Relaxed structures from a DFT study of CH3CH(CH3)OH adsorbed on Ru(0001)

They can include metastable forms and reference structures, such as a clean host or a free molecule. Learned potentials proposed many of the starting structures, and made any amorphous part.

A slab (C3H8ORu64), relaxed in rev-vdW-DF2 with the first 32 atoms held:
76
Lattice="10.8425 0 0 -5.4212 9.3898 0 0 0 25" pbc="T T F"
Ru 0 1.565 6
Ru 2.711 1.565 6
Ru 5.421 1.565 6
Ru 8.132 1.565 6
Ru -1.355 3.912 6
Ru 1.355 3.912 6
Ru 4.066 3.912 6
Ru 6.777 3.912 6
Ru -2.711 6.26 6
Ru 0 6.26 6
Ru 2.711 6.26 6
Ru 5.421 6.26 6
Ru -4.066 8.607 6
Ru -1.355 8.607 6
Ru 1.355 8.607 6
Ru 4.066 8.607 6
Ru 1.355 0.783 8.138
Ru 4.066 0.783 8.138
Ru 6.777 0.783 8.138
Ru 9.487 0.783 8.138
Ru 0 3.13 8.138
Ru 2.711 3.13 8.138
Ru 5.421 3.13 8.138
Ru 8.132 3.13 8.138
Ru -1.355 5.477 8.138
Ru 1.355 5.477 8.138
Ru 4.066 5.477 8.138
Ru 6.777 5.477 8.138
Ru -2.711 7.825 8.138
Ru 0 7.825 8.138
Ru 2.711 7.825 8.138
Ru 5.421 7.825 8.138
Ru 0.006 1.56 10.272
Ru 2.717 1.562 10.264
Ru 5.43 1.56 10.268
Ru 8.141 1.56 10.263
Ru -1.35 3.909 10.267
Ru 1.362 3.909 10.272
Ru 4.072 3.911 10.27
Ru 6.785 3.908 10.268
Ru -2.703 6.255 10.269
Ru 0.008 6.256 10.262
Ru 2.719 6.255 10.27
Ru 5.428 6.257 10.266
Ru -4.062 8.602 10.271
Ru -1.347 8.602 10.27
Ru 1.364 8.603 10.275
Ru 4.074 8.603 10.274
Ru 1.357 0.781 12.332
Ru 4.073 0.779 12.332
Ru 6.766 0.803 12.326
Ru 9.499 0.799 12.33
Ru 0 3.128 12.334
Ru 2.713 3.128 12.331
Ru 5.427 3.127 12.332
Ru 8.134 3.122 12.336
Ru -1.348 5.48 12.334
Ru 1.346 5.456 12.33
Ru 4.086 5.456 12.328
Ru 6.779 5.477 12.332
Ru -2.708 7.819 12.334
Ru -0.025 7.83 12.323
Ru 5.446 7.826 12.328
Ru 2.715 7.819 12.373
O 2.569 7.873 14.627
H 1.632 6.004 14.703
H 1.83 8.518 14.681
H 4.112 5.773 14.914
C 2.202 6.673 15.394
C 3.491 5.999 15.801
H 0.382 7.551 16.18
H 3.276 5.047 16.307
H 4.077 6.646 16.47
C 1.305 7.074 16.547
H 1.014 6.182 17.119
H 1.826 7.769 17.223

A slab (C3H8ORu64), relaxed in rev-vdW-DF2 with the first 32 atoms held:
76
Lattice="10.8425 0 0 -5.4212 9.3898 0 0 0 25" pbc="T T F"
Ru 0 1.565 6
Ru 2.711 1.565 6
Ru 5.421 1.565 6
Ru 8.132 1.565 6
Ru -1.355 3.912 6
Ru 1.355 3.912 6
Ru 4.066 3.912 6
Ru 6.777 3.912 6
Ru -2.711 6.26 6
Ru 0 6.26 6
Ru 2.711 6.26 6
Ru 5.421 6.26 6
Ru -4.066 8.607 6
Ru -1.355 8.607 6
Ru 1.355 8.607 6
Ru 4.066 8.607 6
Ru 1.355 0.783 8.138
Ru 4.066 0.783 8.138
Ru 6.777 0.783 8.138
Ru 9.487 0.783 8.138
Ru 0 3.13 8.138
Ru 2.711 3.13 8.138
Ru 5.421 3.13 8.138
Ru 8.132 3.13 8.138
Ru -1.355 5.477 8.138
Ru 1.355 5.477 8.138
Ru 4.066 5.477 8.138
Ru 6.777 5.477 8.138
Ru -2.711 7.825 8.138
Ru 0 7.825 8.138
Ru 2.711 7.825 8.138
Ru 5.421 7.825 8.138
Ru 0.005 1.561 10.266
Ru 2.718 1.56 10.269
Ru 5.429 1.56 10.265
Ru 8.139 1.559 10.273
Ru -1.348 3.907 10.273
Ru 1.359 3.907 10.272
Ru 4.074 3.907 10.273
Ru 6.784 3.908 10.272
Ru -2.703 6.254 10.262
Ru 0.006 6.255 10.266
Ru 2.719 6.256 10.265
Ru 5.429 6.255 10.267
Ru -4.058 8.604 10.269
Ru -1.35 8.605 10.267
Ru 1.363 8.604 10.271
Ru 4.072 8.607 10.271
Ru 1.356 0.783 12.334
Ru 4.069 0.782 12.333
Ru 6.77 0.754 12.328
Ru 9.502 0.762 12.329
Ru 0.023 3.131 12.33
Ru 2.71 3.125 12.334
Ru 5.401 3.131 12.33
Ru -1.341 5.498 12.326
Ru 1.355 5.476 12.332
Ru 4.072 5.477 12.331
Ru 6.773 5.503 12.322
Ru -2.708 7.815 12.335
Ru -0.002 7.822 12.332
Ru 2.715 7.822 12.331
Ru 5.426 7.824 12.334
Ru 8.127 3.123 12.372
O 8.117 3.263 14.625
H 6.031 3.153 14.703
H 8.32 4.222 14.686
H 7.059 0.884 14.926
C 6.893 2.992 15.394
C 6.944 1.54 15.809
H 6.755 5.012 16.17
H 6.009 1.258 16.314
H 7.795 1.355 16.482
C 6.798 3.976 16.542
H 5.879 3.79 17.116
H 7.659 3.871 17.22

A slab (C3H8ORu64), relaxed in rev-vdW-DF2 with the first 32 atoms held:
76
Lattice="10.8425 0 0 -5.4212 9.3898 0 0 0 25" pbc="T T F"
Ru 0 1.565 6
Ru 2.711 1.565 6
Ru 5.421 1.565 6
Ru 8.132 1.565 6
Ru -1.355 3.912 6
Ru 1.355 3.912 6
Ru 4.066 3.912 6
Ru 6.777 3.912 6
Ru -2.711 6.26 6
Ru 0 6.26 6
Ru 2.711 6.26 6
Ru 5.421 6.26 6
Ru -4.066 8.607 6
Ru -1.355 8.607 6
Ru 1.355 8.607 6
Ru 4.066 8.607 6
Ru 1.355 0.783 8.138
Ru 4.066 0.783 8.138
Ru 6.777 0.783 8.138
Ru 9.487 0.783 8.138
Ru 0 3.13 8.138
Ru 2.711 3.13 8.138
Ru 5.421 3.13 8.138
Ru 8.132 3.13 8.138
Ru -1.355 5.477 8.138
Ru 1.355 5.477 8.138
Ru 4.066 5.477 8.138
Ru 6.777 5.477 8.138
Ru -2.711 7.825 8.138
Ru 0 7.825 8.138
Ru 2.711 7.825 8.138
Ru 5.421 7.825 8.138
Ru 0.008 1.563 10.271
Ru 2.717 1.563 10.271
Ru 5.429 1.561 10.269
Ru 8.137 1.561 10.266
Ru -1.348 3.909 10.264
Ru 1.361 3.909 10.274
Ru 4.072 3.908 10.264
Ru 6.783 3.907 10.268
Ru -2.701 6.255 10.272
Ru 0.008 6.253 10.276
Ru 2.715 6.254 10.275
Ru 5.425 6.255 10.27
Ru -4.057 8.605 10.265
Ru -1.347 8.603 10.272
Ru 1.361 8.603 10.261
Ru 4.071 8.603 10.268
Ru 1.358 0.778 12.331
Ru 4.073 0.783 12.333
Ru 6.78 0.775 12.335
Ru 9.487 0.78 12.332
Ru -0.012 3.104 12.33
Ru 2.727 3.107 12.331
Ru 5.423 3.132 12.333
Ru 8.133 3.128 12.331
Ru -1.38 5.48 12.325
Ru 4.097 5.485 12.326
Ru 6.778 5.471 12.334
Ru -2.704 7.823 12.331
Ru -0.008 7.841 12.327
Ru 2.732 7.848 12.323
Ru 5.42 7.822 12.332
Ru 1.352 5.473 12.38
O 1.459 5.717 14.633
H 2.304 6.213 14.695
H -0.062 3.444 14.824
H 2.458 3.134 14.858
H -0.796 4.865 15.62
C 0.008 4.12 15.698
H 3.496 4.29 15.744
C 2.518 3.787 15.751
C 1.368 4.776 15.762
H 2.466 3.137 16.639
H -0.157 3.508 16.598
H 1.426 5.413 16.663

A slab (C3H8ORu64), relaxed in rev-vdW-DF2 with the first 32 atoms held:
76
Lattice="10.8425 0 0 -5.4212 9.3898 0 0 0 25" pbc="T T F"
Ru 0 1.565 6
Ru 2.711 1.565 6
Ru 5.421 1.565 6
Ru 8.132 1.565 6
Ru -1.355 3.912 6
Ru 1.355 3.912 6
Ru 4.066 3.912 6
Ru 6.777 3.912 6
Ru -2.711 6.26 6
Ru 0 6.26 6
Ru 2.711 6.26 6
Ru 5.421 6.26 6
Ru -4.066 8.607 6
Ru -1.355 8.607 6
Ru 1.355 8.607 6
Ru 4.066 8.607 6
Ru 1.355 0.783 8.138
Ru 4.066 0.783 8.138
Ru 6.777 0.783 8.138
Ru 9.487 0.783 8.138
Ru 0 3.13 8.138
Ru 2.711 3.13 8.138
Ru 5.421 3.13 8.138
Ru 8.132 3.13 8.138
Ru -1.355 5.477 8.138
Ru 1.355 5.477 8.138
Ru 4.066 5.477 8.138
Ru 6.777 5.477 8.138
Ru -2.711 7.825 8.138
Ru 0 7.825 8.138
Ru 2.711 7.825 8.138
Ru 5.421 7.825 8.138
Ru 0.006 1.561 10.274
Ru 2.716 1.561 10.274
Ru 5.427 1.56 10.269
Ru 8.142 1.559 10.272
Ru -1.347 3.908 10.272
Ru 1.362 3.908 10.263
Ru 4.072 3.907 10.268
Ru 6.785 3.91 10.265
Ru -2.704 6.258 10.271
Ru 0.008 6.256 10.27
Ru 2.716 6.256 10.267
Ru 5.429 6.257 10.271
Ru -4.06 8.602 10.27
Ru -1.349 8.604 10.263
Ru 1.361 8.602 10.269
Ru 4.074 8.605 10.265
Ru 4.097 0.789 12.324
Ru 6.778 0.777 12.334
Ru 9.468 0.783 12.328
Ru -0.004 3.146 12.329
Ru 5.421 3.127 12.332
Ru 8.137 3.128 12.331
Ru 2.729 3.15 12.327
Ru -1.349 5.476 12.334
Ru 1.359 5.47 12.336
Ru 4.066 5.474 12.332
Ru 6.781 5.475 12.331
Ru -2.696 7.806 12.329
Ru -0.001 7.827 12.334
Ru 2.714 7.825 12.332
Ru 5.407 7.801 12.329
Ru 1.357 0.777 12.373
O 1.497 0.837 14.626
H 2.248 1.469 14.682
H -3.004 8.351 14.725
H 5.353 8.136 14.885
C -3.583 9.024 15.402
C 5.957 8.362 15.784
H 3.645 0.503 16.23
H 6.154 7.41 16.299
H 5.361 9.016 16.437
C 2.711 0.032 16.575
H 2.179 0.731 17.239
H -2.437 8.529 17.155

A slab (C3H8ORu64), relaxed in rev-vdW-DF2 with the first 32 atoms held:
76
Lattice="10.8425 0 0 -5.4212 9.3898 0 0 0 25" pbc="T T F"
Ru 0 1.565 6
Ru 2.711 1.565 6
Ru 5.421 1.565 6
Ru 8.132 1.565 6
Ru -1.355 3.912 6
Ru 1.355 3.912 6
Ru 4.066 3.912 6
Ru 6.777 3.912 6
Ru -2.711 6.26 6
Ru 0 6.26 6
Ru 2.711 6.26 6
Ru 5.421 6.26 6
Ru -4.066 8.607 6
Ru -1.355 8.607 6
Ru 1.355 8.607 6
Ru 4.066 8.607 6
Ru 1.355 0.783 8.138
Ru 4.066 0.783 8.138
Ru 6.777 0.783 8.138
Ru 9.487 0.783 8.138
Ru 0 3.13 8.138
Ru 2.711 3.13 8.138
Ru 5.421 3.13 8.138
Ru 8.132 3.13 8.138
Ru -1.355 5.477 8.138
Ru 1.355 5.477 8.138
Ru 4.066 5.477 8.138
Ru 6.777 5.477 8.138
Ru -2.711 7.825 8.138
Ru 0 7.825 8.138
Ru 2.711 7.825 8.138
Ru 5.421 7.825 8.138
Ru 0.008 1.561 10.271
Ru 2.716 1.56 10.27
Ru 5.427 1.56 10.274
Ru 8.136 1.56 10.267
Ru -1.346 3.909 10.265
Ru 1.364 3.908 10.273
Ru 4.074 3.908 10.262
Ru 6.782 3.908 10.27
Ru -2.703 6.259 10.272
Ru 0.007 6.258 10.271
Ru 2.719 6.256 10.27
Ru 5.426 6.256 10.268
Ru -4.057 8.602 10.265
Ru -1.349 8.603 10.274
Ru 1.361 8.603 10.263
Ru 4.072 8.602 10.268
Ru 1.332 0.775 12.327
Ru 6.805 0.783 12.326
Ru 9.486 0.779 12.333
Ru 0.004 3.129 12.331
Ru 2.705 3.147 12.329
Ru 5.446 3.149 12.325
Ru 8.132 3.126 12.332
Ru -1.351 5.477 12.332
Ru 1.36 5.479 12.334
Ru 4.07 5.47 12.335
Ru 6.776 5.477 12.334
Ru -2.717 7.801 12.329
Ru 0.014 7.808 12.329
Ru 2.71 7.827 12.336
Ru 5.425 7.823 12.332
Ru 4.066 0.782 12.373
O 4.189 0.871 14.627
H 5.117 1.19 14.68
H 3.04 2.616 14.718
H 1.599 0.583 14.916
C 3.335 1.784 15.402
C 2.107 1.002 15.805
H 5.008 2.911 16.197
H 1.391 1.66 16.317
H 2.376 0.166 16.468
C 4.133 2.349 16.559
H 3.507 3.043 17.138
H 4.473 1.544 17.228
